Relaxed crystal structures

CaAsS3 (P21/c), relaxed in r2SCAN:
{"group": "P2_1/c", "cell": {"a": 6.731, "b": 7.373, "c": 11.408, "beta": 123.81}, "sites": [["Ca", "4e", 0.2134, 0.1201, 0.2563], ["As", "4e", 0.1474, 0.6151, 0.0712], ["S", "4e", 0.0792, 0.1812, 0.9255], ["S", "4e", 0.2821, 0.7033, 0.9485], ["S", "4e", 0.406, 0.0152, 0.7669]]}

BaAsS3 (P21/c), relaxed in r2SCAN:
{"group": "P2_1/c", "cell": {"a": 6.967, "b": 8.085, "c": 12.009, "beta": 123.84}, "sites": [["Ba", "4e", 0.2016, 0.1101, 0.2469], ["As", "4e", 0.1324, 0.6123, 0.0687], ["S", "4e", 0.1003, 0.1993, 0.9461], ["S", "4e", 0.2934, 0.6925, 0.9684], ["S", "4e", 0.3553, -0.0094, 0.7652]]}

BaSbS3 (P21/c), relaxed in r2SCAN:
{"group": "P2_1/c", "cell": {"a": 7.425, "b": 8.306, "c": 12.12, "beta": 124.78}, "sites": [["Ba", "4e", 0.2094, 0.1236, 0.2525], ["Sb", "4e", 0.1591, 0.6163, 0.0789], ["S", "4e", 0.0718, 0.1835, 0.9315], ["S", "4e", 0.2951, 0.6947, 0.9549], ["S", "4e", 0.4113, 0.0059, 0.7831]]}

MgAsS3 (C2/m), relaxed in r2SCAN:
{"group": "C2/m", "cell": {"a": 6.217, "b": 10.77, "c": 7.121, "beta": 107.23}, "sites": [["Mg", "4g", 0, 0.3329, 0], ["As", "4i", 0.0607, 0, 0.1755], ["S", "4i", 0.7444, 0, 0.2448], ["S", "8j", 0.2533, 0.1697, 0.2443]]}
